Relaxed structures from a DFT study of SiHMe3 adsorbed on Mo(110), with half a layer of O in threefold hollows (2×1)

They can include metastable forms and reference structures, such as a clean host or a free molecule. Learned potentials proposed many of the starting structures, and made any amorphous part.

A slab (C3H10Mo64O8Si), relaxed in r2SCAN+rVV10 with the first 32 atoms held:
86
Lattice="10.8912 0 0 -3.6304 10.2683 0 0 0 29" pbc="T T F"
Mo 0.908 1.284 5
Mo 3.63 1.284 5
Mo 6.353 1.284 5
Mo 9.076 1.284 5
Mo 0 3.851 5
Mo 2.723 3.851 5
Mo 5.446 3.851 5
Mo 8.168 3.851 5
Mo -0.908 6.418 5
Mo 1.815 6.418 5
Mo 4.538 6.418 5
Mo 7.261 6.418 5
Mo -1.815 8.985 5
Mo 0.908 8.985 5
Mo 3.63 8.985 5
Mo 6.353 8.985 5
Mo 0 0 7.223
Mo 2.723 0 7.223
Mo 5.446 0 7.223
Mo 8.168 0 7.223
Mo -0.908 2.567 7.223
Mo 1.815 2.567 7.223
Mo 4.538 2.567 7.223
Mo 7.261 2.567 7.223
Mo -1.815 5.134 7.223
Mo 0.908 5.134 7.223
Mo 3.63 5.134 7.223
Mo 6.353 5.134 7.223
Mo -2.723 7.701 7.223
Mo 0 7.701 7.223
Mo 2.723 7.701 7.223
Mo 5.446 7.701 7.223
Mo 3.61 1.297 9.428
Mo 9.059 1.297 9.43
Mo 2.704 3.864 9.428
Mo 8.155 3.867 9.438
Mo 1.797 6.432 9.426
Mo 7.25 6.426 9.44
Mo 0.89 9.006 9.427
Mo 6.331 9.002 9.423
Mo 0.9 1.292 9.487
Mo 6.35 1.29 9.48
Mo -0.017 3.869 9.493
Mo 5.44 3.856 9.481
Mo -0.907 6.428 9.486
Mo 4.536 6.424 9.48
Mo -1.821 8.995 9.478
Mo 3.624 8.993 9.484
Mo 5.334 0.08 11.631
Mo 10.781 0.078 11.638
Mo 4.419 2.641 11.625
Mo 9.87 2.649 11.634
Mo 3.51 5.221 11.625
Mo 2.618 7.779 11.627
Mo 8.058 7.807 11.6
Mo 1.83 2.533 11.697
Mo 7.267 2.527 11.684
Mo 0.925 5.105 11.692
Mo 6.355 5.109 11.69
Mo 8.959 5.183 11.711
Mo 0.015 7.663 11.688
Mo 5.46 7.675 11.691
Mo -0.89 10.238 11.698
Mo 4.558 10.237 11.698
O 1.298 0.908 12.819
O 6.751 0.907 12.815
O 0.411 3.477 12.822
O 5.837 3.457 12.809
O 4.936 6.047 12.813
O -0.448 6.057 12.846
O -1.409 8.608 12.809
O 4.027 8.613 12.815
H 7.897 5.326 13.413
H -0.855 3.732 14.911
H 8.532 2.794 14.96
Si 8.049 5.218 14.991
H -1.017 6.881 15.14
H 5.802 4.204 15.201
H -2.594 7.671 15.217
C 9.036 3.686 15.343
H 5.708 5.964 15.306
C -2.028 6.793 15.536
C 6.298 5.092 15.595
H 9.135 3.569 16.427
H -1.981 6.803 16.629
H 6.311 5.031 16.687

A slab (C3H10Mo64O8Si), relaxed in r2SCAN+rVV10 with the first 32 atoms held:
86
Lattice="10.8912 0 0 -3.6304 10.2683 0 0 0 29" pbc="T T F"
Mo 0.908 1.284 5
Mo 3.63 1.284 5
Mo 6.353 1.284 5
Mo 9.076 1.284 5
Mo 0 3.851 5
Mo 2.723 3.851 5
Mo 5.446 3.851 5
Mo 8.168 3.851 5
Mo -0.908 6.418 5
Mo 1.815 6.418 5
Mo 4.538 6.418 5
Mo 7.261 6.418 5
Mo -1.815 8.985 5
Mo 0.908 8.985 5
Mo 3.63 8.985 5
Mo 6.353 8.985 5
Mo 0 0 7.223
Mo 2.723 0 7.223
Mo 5.446 0 7.223
Mo 8.168 0 7.223
Mo -0.908 2.567 7.223
Mo 1.815 2.567 7.223
Mo 4.538 2.567 7.223
Mo 7.261 2.567 7.223
Mo -1.815 5.134 7.223
Mo 0.908 5.134 7.223
Mo 3.63 5.134 7.223
Mo 6.353 5.134 7.223
Mo -2.723 7.701 7.223
Mo 0 7.701 7.223
Mo 2.723 7.701 7.223
Mo 5.446 7.701 7.223
Mo 3.613 1.297 9.43
Mo 9.055 1.298 9.427
Mo 2.71 3.866 9.437
Mo 8.149 3.866 9.429
Mo 1.806 6.426 9.441
Mo 7.242 6.433 9.426
Mo 0.885 9.002 9.424
Mo 6.336 9.007 9.425
Mo 0.904 1.29 9.479
Mo 6.345 1.292 9.486
Mo -0.007 3.857 9.48
Mo 5.429 3.87 9.492
Mo -0.909 6.424 9.482
Mo 4.54 6.428 9.486
Mo -1.822 8.992 9.484
Mo 3.624 8.995 9.477
Mo 5.335 0.075 11.638
Mo 10.779 0.08 11.629
Mo 9.863 2.64 11.622
Mo 4.423 2.651 11.634
Mo 8.953 5.223 11.628
Mo 2.611 7.804 11.602
Mo 8.063 7.777 11.628
Mo 1.822 2.524 11.684
Mo 7.272 2.535 11.696
Mo 0.907 5.106 11.686
Mo 6.366 5.107 11.694
Mo 3.51 5.172 11.719
Mo 0.015 7.671 11.694
Mo 5.461 7.663 11.686
Mo -0.888 10.234 11.7
Mo 4.555 10.241 11.694
O 1.303 0.905 12.815
O 6.742 0.909 12.817
O 0.387 3.457 12.8
O 5.854 3.478 12.822
O -0.503 6.042 12.819
O -1.42 8.611 12.817
O 4.039 8.613 12.804
O 4.993 6.069 12.85
H 2.505 5.165 13.43
Si 2.663 5.233 15.004
H 3.683 7.493 14.975
H 1.918 7.591 15.003
H 5.07 4.653 15.059
H 4.069 3.205 15.208
H 0.21 5.002 15.22
H 1 3.429 15.346
C 2.782 7.043 15.39
C 4.157 4.254 15.5
C 1.081 4.481 15.62
H 2.794 7.176 16.477
H 4.249 4.291 16.591
H 1.061 4.559 16.711

A slab (C3H10Mo64O8Si), relaxed in r2SCAN+rVV10 with the first 32 atoms held:
86
Lattice="10.8912 0 0 -3.6304 10.2683 0 0 0 29" pbc="T T F"
Mo 0.908 1.284 5
Mo 3.63 1.284 5
Mo 6.353 1.284 5
Mo 9.076 1.284 5
Mo 0 3.851 5
Mo 2.723 3.851 5
Mo 5.446 3.851 5
Mo 8.168 3.851 5
Mo -0.908 6.418 5
Mo 1.815 6.418 5
Mo 4.538 6.418 5
Mo 7.261 6.418 5
Mo -1.815 8.985 5
Mo 0.908 8.985 5
Mo 3.63 8.985 5
Mo 6.353 8.985 5
Mo 0 0 7.223
Mo 2.723 0 7.223
Mo 5.446 0 7.223
Mo 8.168 0 7.223
Mo -0.908 2.567 7.223
Mo 1.815 2.567 7.223
Mo 4.538 2.567 7.223
Mo 7.261 2.567 7.223
Mo -1.815 5.134 7.223
Mo 0.908 5.134 7.223
Mo 3.63 5.134 7.223
Mo 6.353 5.134 7.223
Mo -2.723 7.701 7.223
Mo 0 7.701 7.223
Mo 2.723 7.701 7.223
Mo 5.446 7.701 7.223
Mo 3.61 1.298 9.427
Mo 9.059 1.297 9.43
Mo 2.704 3.865 9.428
Mo 8.155 3.867 9.438
Mo 1.797 6.433 9.426
Mo 7.251 6.426 9.441
Mo 0.89 9.006 9.426
Mo 6.331 9.002 9.424
Mo 0.899 1.292 9.486
Mo 6.35 1.29 9.48
Mo -0.017 3.87 9.493
Mo 5.439 3.857 9.48
Mo -0.906 6.428 9.487
Mo 4.536 6.424 9.482
Mo -1.822 8.995 9.477
Mo 3.624 8.993 9.484
Mo 5.334 0.08 11.63
Mo 10.781 0.076 11.638
Mo 4.418 2.64 11.622
Mo 9.87 2.651 11.634
Mo 3.508 5.223 11.627
Mo 2.618 7.778 11.628
Mo 8.058 7.806 11.6
Mo 1.828 2.534 11.695
Mo 7.268 2.525 11.685
Mo 0.922 5.107 11.694
Mo 6.354 5.107 11.688
Mo 8.958 5.176 11.717
Mo 0.015 7.662 11.687
Mo 5.46 7.673 11.694
Mo -0.89 10.24 11.695
Mo 4.558 10.236 11.699
O 1.298 0.909 12.817
O 6.749 0.906 12.815
O 0.411 3.477 12.821
O 5.833 3.457 12.803
O 4.939 6.045 12.817
O -1.407 8.612 12.805
O 4.026 8.612 12.816
O -0.451 6.063 12.852
H 7.919 5.235 13.417
H -0.517 4.274 14.997
Si 8.09 5.24 14.995
H -1.435 7.306 15.02
H 9.147 3.007 15.117
H 7.733 7.688 15.092
H 5.629 5.381 15.216
H 6.175 3.706 15.324
C 9.412 4.017 15.439
C -2.39 6.992 15.44
C 6.413 4.731 15.608
H -1.371 4.001 16.528
H -2.338 7.075 16.53
H 6.407 4.801 16.701

A slab (C3H10Mo64O8Si), relaxed in r2SCAN+rVV10 with the first 32 atoms held:
86
Lattice="10.8912 0 0 -3.6304 10.2683 0 0 0 29" pbc="T T F"
Mo 0.908 1.284 5
Mo 3.63 1.284 5
Mo 6.353 1.284 5
Mo 9.076 1.284 5
Mo 0 3.851 5
Mo 2.723 3.851 5
Mo 5.446 3.851 5
Mo 8.168 3.851 5
Mo -0.908 6.418 5
Mo 1.815 6.418 5
Mo 4.538 6.418 5
Mo 7.261 6.418 5
Mo -1.815 8.985 5
Mo 0.908 8.985 5
Mo 3.63 8.985 5
Mo 6.353 8.985 5
Mo 0 0 7.223
Mo 2.723 0 7.223
Mo 5.446 0 7.223
Mo 8.168 0 7.223
Mo -0.908 2.567 7.223
Mo 1.815 2.567 7.223
Mo 4.538 2.567 7.223
Mo 7.261 2.567 7.223
Mo -1.815 5.134 7.223
Mo 0.908 5.134 7.223
Mo 3.63 5.134 7.223
Mo 6.353 5.134 7.223
Mo -2.723 7.701 7.223
Mo 0 7.701 7.223
Mo 2.723 7.701 7.223
Mo 5.446 7.701 7.223
Mo 3.614 1.297 9.429
Mo 9.056 1.298 9.43
Mo 2.709 3.867 9.437
Mo 8.15 3.864 9.428
Mo 1.805 6.427 9.439
Mo 7.243 6.433 9.425
Mo 0.886 9.002 9.424
Mo 6.336 9.007 9.427
Mo 0.904 1.291 9.481
Mo 6.345 1.292 9.488
Mo -0.005 3.857 9.482
Mo 5.429 3.869 9.492
Mo -0.91 6.424 9.48
Mo 4.539 6.428 9.484
Mo -1.822 8.993 9.484
Mo 3.624 8.995 9.479
Mo 5.335 0.077 11.639
Mo 10.779 0.079 11.633
Mo 4.425 2.649 11.632
Mo 9.865 2.642 11.628
Mo 8.955 5.22 11.625
Mo 2.612 7.804 11.602
Mo 8.064 7.779 11.627
Mo 1.821 2.527 11.682
Mo 7.275 2.533 11.699
Mo 0.908 5.107 11.687
Mo 6.371 5.103 11.69
Mo 3.513 5.18 11.709
Mo 0.016 7.673 11.692
Mo 5.461 7.664 11.687
Mo -0.888 10.236 11.697
Mo 4.554 10.237 11.701
O 1.307 0.907 12.816
O 6.743 0.908 12.821
O 0.395 3.461 12.813
O 5.854 3.477 12.823
O -0.51 6.045 12.811
O 5.001 6.059 12.837
O -1.418 8.612 12.815
O 4.034 8.605 12.813
H 2.508 5.294 13.428
H 2.632 2.61 14.829
H 4.298 3.235 14.856
Si 2.65 5.083 14.993
H 0.241 4.547 15.151
H 3.513 7.393 15.198
C 3.294 3.362 15.267
H 0.507 6.281 15.344
H 4.815 6.217 15.363
C 0.903 5.294 15.588
C 3.775 6.418 15.617
H 3.344 3.17 16.344
H 0.889 5.18 16.677
H 3.681 6.479 16.705

A slab (C3H10Mo64O8Si), relaxed in r2SCAN+rVV10 with the first 32 atoms held:
86
Lattice="10.8912 0 0 -3.6304 10.2683 0 0 0 29" pbc="T T F"
Mo 0.908 1.284 5
Mo 3.63 1.284 5
Mo 6.353 1.284 5
Mo 9.076 1.284 5
Mo 0 3.851 5
Mo 2.723 3.851 5
Mo 5.446 3.851 5
Mo 8.168 3.851 5
Mo -0.908 6.418 5
Mo 1.815 6.418 5
Mo 4.538 6.418 5
Mo 7.261 6.418 5
Mo -1.815 8.985 5
Mo 0.908 8.985 5
Mo 3.63 8.985 5
Mo 6.353 8.985 5
Mo 0 0 7.223
Mo 2.723 0 7.223
Mo 5.446 0 7.223
Mo 8.168 0 7.223
Mo -0.908 2.567 7.223
Mo 1.815 2.567 7.223
Mo 4.538 2.567 7.223
Mo 7.261 2.567 7.223
Mo -1.815 5.134 7.223
Mo 0.908 5.134 7.223
Mo 3.63 5.134 7.223
Mo 6.353 5.134 7.223
Mo -2.723 7.701 7.223
Mo 0 7.701 7.223
Mo 2.723 7.701 7.223
Mo 5.446 7.701 7.223
Mo 3.611 1.298 9.431
Mo 9.058 1.297 9.431
Mo 2.704 3.864 9.431
Mo 8.15 3.864 9.43
Mo 1.797 6.432 9.43
Mo 7.24 6.434 9.428
Mo 0.888 8.999 9.431
Mo 6.334 8.999 9.43
Mo 0.901 1.292 9.487
Mo 6.35 1.292 9.486
Mo -0.005 3.857 9.485
Mo 5.442 3.858 9.486
Mo -0.913 6.426 9.482
Mo 4.532 6.425 9.484
Mo -1.822 8.993 9.486
Mo 3.625 8.992 9.484
Mo 5.334 0.076 11.63
Mo 10.783 0.08 11.633
Mo 4.426 2.647 11.633
Mo 9.878 2.644 11.633
Mo 3.521 5.213 11.632
Mo 8.967 5.22 11.616
Mo 2.613 7.782 11.632
Mo 8.057 7.784 11.631
Mo 1.837 2.537 11.701
Mo 7.279 2.539 11.698
Mo 0.929 5.104 11.697
Mo 6.371 5.106 11.696
Mo 0.018 7.672 11.698
Mo 5.464 7.671 11.698
Mo -0.889 10.238 11.701
Mo 4.556 10.238 11.697
O 1.303 0.914 12.816
O 6.745 0.91 12.807
O 0.404 3.484 12.814
O 5.843 3.484 12.813
O -0.509 6.045 12.81
O 4.934 6.049 12.812
O -1.42 8.614 12.814
O 4.027 8.616 12.811
H 8.836 3.122 14.091
H 8.045 6.093 14.362
H 7.474 2.526 15.049
C 8.499 2.896 15.115
H 6.574 5.485 15.142
H -0.074 5.179 15.231
C 7.601 5.811 15.326
H 9.136 2.094 15.494
H 7.566 6.717 15.935
Si 8.636 4.47 16.127
C -0.47 5.002 16.234
H 0.146 4.236 16.71
H -0.362 5.925 16.807
H 8.101 4.199 17.493

A slab (C3H10Mo64O8Si), relaxed in r2SCAN+rVV10 with the first 32 atoms held:
86
Lattice="10.8912 0 0 -3.6304 10.2683 0 0 0 29" pbc="T T F"
Mo 0.908 1.284 5
Mo 3.63 1.284 5
Mo 6.353 1.284 5
Mo 9.076 1.284 5
Mo 0 3.851 5
Mo 2.723 3.851 5
Mo 5.446 3.851 5
Mo 8.168 3.851 5
Mo -0.908 6.418 5
Mo 1.815 6.418 5
Mo 4.538 6.418 5
Mo 7.261 6.418 5
Mo -1.815 8.985 5
Mo 0.908 8.985 5
Mo 3.63 8.985 5
Mo 6.353 8.985 5
Mo 0 0 7.223
Mo 2.723 0 7.223
Mo 5.446 0 7.223
Mo 8.168 0 7.223
Mo -0.908 2.567 7.223
Mo 1.815 2.567 7.223
Mo 4.538 2.567 7.223
Mo 7.261 2.567 7.223
Mo -1.815 5.134 7.223
Mo 0.908 5.134 7.223
Mo 3.63 5.134 7.223
Mo 6.353 5.134 7.223
Mo -2.723 7.701 7.223
Mo 0 7.701 7.223
Mo 2.723 7.701 7.223
Mo 5.446 7.701 7.223
Mo 3.611 1.297 9.435
Mo 9.058 1.298 9.421
Mo 2.712 3.865 9.439
Mo 8.15 3.868 9.428
Mo 1.797 6.434 9.428
Mo 7.236 6.435 9.427
Mo 0.891 9.001 9.43
Mo 6.339 9.007 9.427
Mo 0.904 1.293 9.483
Mo 6.348 1.288 9.482
Mo -0.008 3.854 9.477
Mo 5.436 3.863 9.489
Mo -0.915 6.427 9.474
Mo 4.538 6.421 9.496
Mo -1.821 8.99 9.485
Mo 3.626 8.995 9.475
Mo 5.332 0.075 11.636
Mo 10.781 0.087 11.634
Mo 4.431 2.648 11.632
Mo 9.88 2.651 11.619
Mo 3.505 5.225 11.65
Mo 8.95 5.24 11.621
Mo 2.609 7.793 11.629
Mo 8.049 7.774 11.644
Mo 1.83 2.533 11.705
Mo 7.282 2.536 11.688
Mo 0.902 5.096 11.688
Mo 6.368 5.106 11.698
Mo -0.008 7.684 11.68
Mo 5.454 7.663 11.684
Mo -0.892 10.24 11.7
Mo 4.554 10.229 11.685
O 1.302 0.91 12.818
O 6.759 0.909 12.802
O 0.39 3.455 12.825
O 5.865 3.461 12.817
O -0.507 6.043 12.81
H 2.332 6.108 12.795
O -1.429 8.615 12.82
O 4.071 8.623 12.815
O 5.044 5.998 13.075
H 3.025 4.445 14.849
Si 5.066 5.857 14.787
H 4.488 3.447 14.943
H 7.282 4.739 14.876
H 7.459 6.501 14.926
H 3.313 7.559 15.21
C 4.035 4.386 15.264
C 6.85 5.66 15.272
H 4.913 8.292 15.272
C 4.345 7.397 15.527
H 3.935 4.361 16.354
H 6.934 5.625 16.363
H 4.348 7.287 16.616

A slab (C3H10Mo64O8Si), relaxed in r2SCAN+rVV10 with the first 32 atoms held:
86
Lattice="10.8912 0 0 -3.6304 10.2683 0 0 0 29" pbc="T T F"
Mo 0.908 1.284 5
Mo 3.63 1.284 5
Mo 6.353 1.284 5
Mo 9.076 1.284 5
Mo 0 3.851 5
Mo 2.723 3.851 5
Mo 5.446 3.851 5
Mo 8.168 3.851 5
Mo -0.908 6.418 5
Mo 1.815 6.418 5
Mo 4.538 6.418 5
Mo 7.261 6.418 5
Mo -1.815 8.985 5
Mo 0.908 8.985 5
Mo 3.63 8.985 5
Mo 6.353 8.985 5
Mo 0 0 7.223
Mo 2.723 0 7.223
Mo 5.446 0 7.223
Mo 8.168 0 7.223
Mo -0.908 2.567 7.223
Mo 1.815 2.567 7.223
Mo 4.538 2.567 7.223
Mo 7.261 2.567 7.223
Mo -1.815 5.134 7.223
Mo 0.908 5.134 7.223
Mo 3.63 5.134 7.223
Mo 6.353 5.134 7.223
Mo -2.723 7.701 7.223
Mo 0 7.701 7.223
Mo 2.723 7.701 7.223
Mo 5.446 7.701 7.223
Mo 3.615 1.296 9.436
Mo 9.06 1.296 9.421
Mo 2.708 3.864 9.443
Mo 8.148 3.868 9.428
Mo 1.796 6.433 9.422
Mo 7.239 6.435 9.432
Mo 0.893 9.001 9.435
Mo 6.338 9.003 9.421
Mo 0.904 1.289 9.477
Mo 6.345 1.291 9.482
Mo -0.01 3.86 9.476
Mo 5.439 3.861 9.49
Mo -0.912 6.424 9.479
Mo 4.537 6.425 9.494
Mo -1.822 8.993 9.486
Mo 3.624 8.989 9.479
Mo 5.33 0.098 11.636
Mo 10.787 0.101 11.62
Mo 9.878 2.654 11.624
Mo 3.474 5.249 11.64
Mo 8.946 5.227 11.632
Mo 2.623 7.763 11.63
Mo 8.053 7.784 11.642
Mo 1.799 2.525 11.694
Mo 7.277 2.538 11.682
Mo 4.445 2.624 11.652
Mo 0.911 5.115 11.687
Mo 6.376 5.108 11.706
Mo 0.009 7.677 11.69
Mo 5.446 7.667 11.668
Mo -0.89 10.238 11.704
Mo 4.561 10.23 11.687
O 1.3 0.887 12.83
O 6.777 0.908 12.806
O 0.39 3.487 12.819
O 5.893 3.463 12.815
H 3.227 3.565 12.754
O -0.513 6.046 12.811
O -1.423 8.607 12.82
O 4.041 8.613 12.813
O 5.03 6.028 13.069
H 2.525 5.729 14.829
Si 4.964 6.178 14.775
H 2.844 7.474 14.842
H 5.759 8.533 14.838
H 7.119 7.398 14.901
C 3.188 6.509 15.219
C 6.095 7.577 15.243
H 4.912 3.746 15.262
H 6.566 4.352 15.287
C 5.535 4.594 15.551
H 3.074 6.514 16.307
H 6.132 7.669 16.333
H 5.479 4.702 16.639

A slab (C3H10Mo64O8Si), relaxed in r2SCAN+rVV10 with the first 32 atoms held:
86
Lattice="10.8912 0 0 -3.6304 10.2683 0 0 0 29" pbc="T T F"
Mo 0.908 1.284 5
Mo 3.63 1.284 5
Mo 6.353 1.284 5
Mo 9.076 1.284 5
Mo 0 3.851 5
Mo 2.723 3.851 5
Mo 5.446 3.851 5
Mo 8.168 3.851 5
Mo -0.908 6.418 5
Mo 1.815 6.418 5
Mo 4.538 6.418 5
Mo 7.261 6.418 5
Mo -1.815 8.985 5
Mo 0.908 8.985 5
Mo 3.63 8.985 5
Mo 6.353 8.985 5
Mo 0 0 7.223
Mo 2.723 0 7.223
Mo 5.446 0 7.223
Mo 8.168 0 7.223
Mo -0.908 2.567 7.223
Mo 1.815 2.567 7.223
Mo 4.538 2.567 7.223
Mo 7.261 2.567 7.223
Mo -1.815 5.134 7.223
Mo 0.908 5.134 7.223
Mo 3.63 5.134 7.223
Mo 6.353 5.134 7.223
Mo -2.723 7.701 7.223
Mo 0 7.701 7.223
Mo 2.723 7.701 7.223
Mo 5.446 7.701 7.223
Mo 3.611 1.297 9.434
Mo 9.058 1.299 9.421
Mo 2.713 3.866 9.441
Mo 8.151 3.867 9.427
Mo 1.798 6.434 9.428
Mo 7.237 6.435 9.427
Mo 0.891 9.001 9.43
Mo 6.34 9.008 9.426
Mo 0.904 1.293 9.483
Mo 6.348 1.288 9.482
Mo -0.007 3.854 9.477
Mo 5.436 3.863 9.488
Mo -0.915 6.427 9.474
Mo 4.538 6.421 9.497
Mo -1.821 8.991 9.485
Mo 3.627 8.995 9.475
Mo 5.331 0.076 11.635
Mo 10.781 0.088 11.634
Mo 4.431 2.647 11.632
Mo 9.88 2.651 11.62
Mo 8.951 5.24 11.62
Mo 2.611 7.792 11.63
Mo 8.051 7.775 11.642
Mo 1.831 2.533 11.706
Mo 7.281 2.536 11.688
Mo 0.904 5.096 11.688
Mo 6.37 5.106 11.695
Mo 3.507 5.227 11.652
Mo -0.007 7.684 11.68
Mo 5.456 7.665 11.683
Mo -0.892 10.24 11.7
Mo 4.554 10.229 11.685
O 1.302 0.909 12.818
O 6.759 0.91 12.802
O 0.389 3.455 12.825
O 5.862 3.461 12.817
O -0.506 6.042 12.81
H 2.335 6.112 12.798
O -1.428 8.615 12.819
O 4.071 8.623 12.816
O 5.061 6.006 13.076
H 7.272 4.586 14.826
Si 5.143 5.872 14.786
H 4.389 3.517 14.947
H 3.003 4.622 14.924
H 7.583 6.331 14.854
C 6.921 5.542 15.222
H 5.215 8.312 15.234
C 4.021 4.482 15.298
H 3.556 7.721 15.276
C 4.586 7.473 15.538
H 7.029 5.511 16.311
H 3.964 4.447 16.39
H 4.647 7.383 16.627

A slab (C3H10Mo64O8Si), relaxed in rev-vdW-DF2 with the first 32 atoms held:
86
Lattice="10.9054 0 0 -3.6351 10.2817 0 0 0 29.0377" pbc="T T F"
Mo 0.909 1.286 5.007
Mo 3.635 1.286 5.007
Mo 6.361 1.286 5.007
Mo 9.088 1.286 5.007
Mo 0 3.856 5.007
Mo 2.727 3.856 5.007
Mo 5.453 3.856 5.007
Mo 8.179 3.856 5.007
Mo -0.909 6.426 5.007
Mo 1.817 6.426 5.007
Mo 4.544 6.426 5.007
Mo 7.27 6.426 5.007
Mo -1.817 8.997 5.007
Mo 0.909 8.997 5.007
Mo 3.635 8.997 5.007
Mo 6.361 8.997 5.007
Mo 0 0 7.232
Mo 2.727 0 7.232
Mo 5.453 0 7.232
Mo 8.179 0 7.232
Mo -0.909 2.57 7.232
Mo 1.817 2.57 7.232
Mo 4.544 2.57 7.232
Mo 7.27 2.57 7.232
Mo -1.817 5.141 7.232
Mo 0.909 5.141 7.232
Mo 3.635 5.141 7.232
Mo 6.361 5.141 7.232
Mo -2.727 7.711 7.232
Mo 0 7.711 7.232
Mo 2.727 7.711 7.232
Mo 5.453 7.711 7.232
Mo 3.616 1.299 9.44
Mo 9.066 1.301 9.441
Mo 2.712 3.874 9.447
Mo 8.158 3.869 9.438
Mo 1.807 6.436 9.45
Mo 7.251 6.442 9.436
Mo 0.886 9.015 9.435
Mo 6.342 9.02 9.437
Mo 0.904 1.293 9.493
Mo 6.351 1.293 9.5
Mo -0.007 3.862 9.494
Mo 5.435 3.874 9.504
Mo -0.913 6.433 9.492
Mo 4.543 6.436 9.496
Mo -1.826 9.004 9.496
Mo 3.628 9.008 9.491
Mo 10.79 0.086 11.648
Mo 4.427 2.659 11.647
Mo 9.873 2.651 11.644
Mo 8.961 5.231 11.642
Mo 2.614 7.816 11.619
Mo 8.07 7.798 11.641
Mo 5.338 0.085 11.654
Mo 1.815 2.539 11.693
Mo 7.275 2.543 11.709
Mo 0.895 5.116 11.691
Mo 6.37 5.116 11.698
Mo 3.509 5.192 11.731
Mo 0.009 7.689 11.703
Mo 5.46 7.683 11.695
Mo -0.898 10.257 11.707
Mo 4.551 10.258 11.71
O 1.311 0.912 12.84
O 6.755 0.912 12.845
O 0.397 3.473 12.836
O 5.864 3.486 12.847
O -0.51 6.056 12.834
O -1.416 8.627 12.839
O 4.04 8.62 12.836
O 5.015 6.077 12.858
H 2.569 5.255 13.491
H 2.723 2.581 14.927
H 4.392 3.233 14.955
Si 2.709 5.069 15.066
H 0.299 4.487 15.23
H 3.527 7.411 15.28
C 3.378 3.351 15.364
H 0.53 6.244 15.381
H 4.87 6.253 15.393
C 0.948 5.265 15.655
C 3.825 6.43 15.681
H 3.426 3.17 16.452
H 0.929 5.177 16.754
H 3.761 6.473 16.78

A slab (C3H10Mo64O8Si), relaxed in vdW-DF2 with the first 32 atoms held:
86
Lattice="11.1831 0 0 -3.7277 10.5435 0 0 0 29.7772" pbc="T T F"
Mo 0.932 1.318 5.134
Mo 3.727 1.318 5.134
Mo 6.523 1.318 5.134
Mo 9.319 1.318 5.134
Mo 0 3.954 5.134
Mo 2.796 3.954 5.134
Mo 5.592 3.954 5.134
Mo 8.387 3.954 5.134
Mo -0.932 6.59 5.134
Mo 1.864 6.59 5.134
Mo 4.66 6.59 5.134
Mo 7.456 6.59 5.134
Mo -1.864 9.226 5.134
Mo 0.932 9.226 5.134
Mo 3.727 9.226 5.134
Mo 6.523 9.226 5.134
Mo 0 0 7.417
Mo 2.796 0 7.417
Mo 5.592 0 7.417
Mo 8.387 0 7.417
Mo -0.932 2.636 7.417
Mo 1.864 2.636 7.417
Mo 4.66 2.636 7.417
Mo 7.456 2.636 7.417
Mo -1.864 5.272 7.417
Mo 0.932 5.272 7.417
Mo 3.727 5.272 7.417
Mo 6.523 5.272 7.417
Mo -2.796 7.907 7.417
Mo 0 7.907 7.417
Mo 2.796 7.907 7.417
Mo 5.592 7.907 7.417
Mo 0.932 1.327 9.737
Mo 3.708 1.332 9.681
Mo 6.516 1.326 9.744
Mo 9.297 1.336 9.684
Mo -0.003 3.961 9.737
Mo 2.782 3.975 9.69
Mo 5.578 3.972 9.746
Mo 8.366 3.969 9.681
Mo -0.934 6.597 9.736
Mo 1.856 6.601 9.69
Mo 4.661 6.599 9.742
Mo 7.437 6.607 9.677
Mo -1.868 9.233 9.739
Mo 0.909 9.244 9.678
Mo 3.724 9.238 9.735
Mo 6.503 9.252 9.676
Mo 11.048 0.083 11.945
Mo 4.521 2.722 11.941
Mo 10.107 2.715 11.944
Mo 9.173 5.358 11.944
Mo 2.665 8.006 11.922
Mo 8.261 7.996 11.937
Mo 5.459 0.08 11.952
Mo 1.881 2.586 11.998
Mo 7.479 2.593 12.015
Mo 0.93 5.226 11.982
Mo 6.552 5.233 12.001
Mo 3.571 5.317 12.038
Mo 0.03 7.868 12.009
Mo 5.621 7.867 11.996
Mo -0.901 10.502 12.013
Mo 4.687 10.504 12.016
O 1.338 0.92 13.137
O 6.921 0.921 13.143
O 0.407 3.551 13.13
O 6.005 3.561 13.143
O -0.52 6.193 13.133
O -1.455 8.831 13.136
O 4.138 8.826 13.132
O 5.149 6.229 13.152
H 2.853 5.224 14
H 4.881 3.628 15.547
Si 2.924 5.18 15.548
H 3.359 2.723 15.617
H 0.633 4.209 15.713
H 0.557 5.972 15.732
H 4.828 6.772 15.748
H 3.297 7.648 15.7
C 3.878 3.615 15.981
C 1.122 5.109 16.094
C 3.793 6.757 16.093
H 3.974 3.525 17.067
H 1.067 5.099 17.187
H 3.789 6.821 17.186
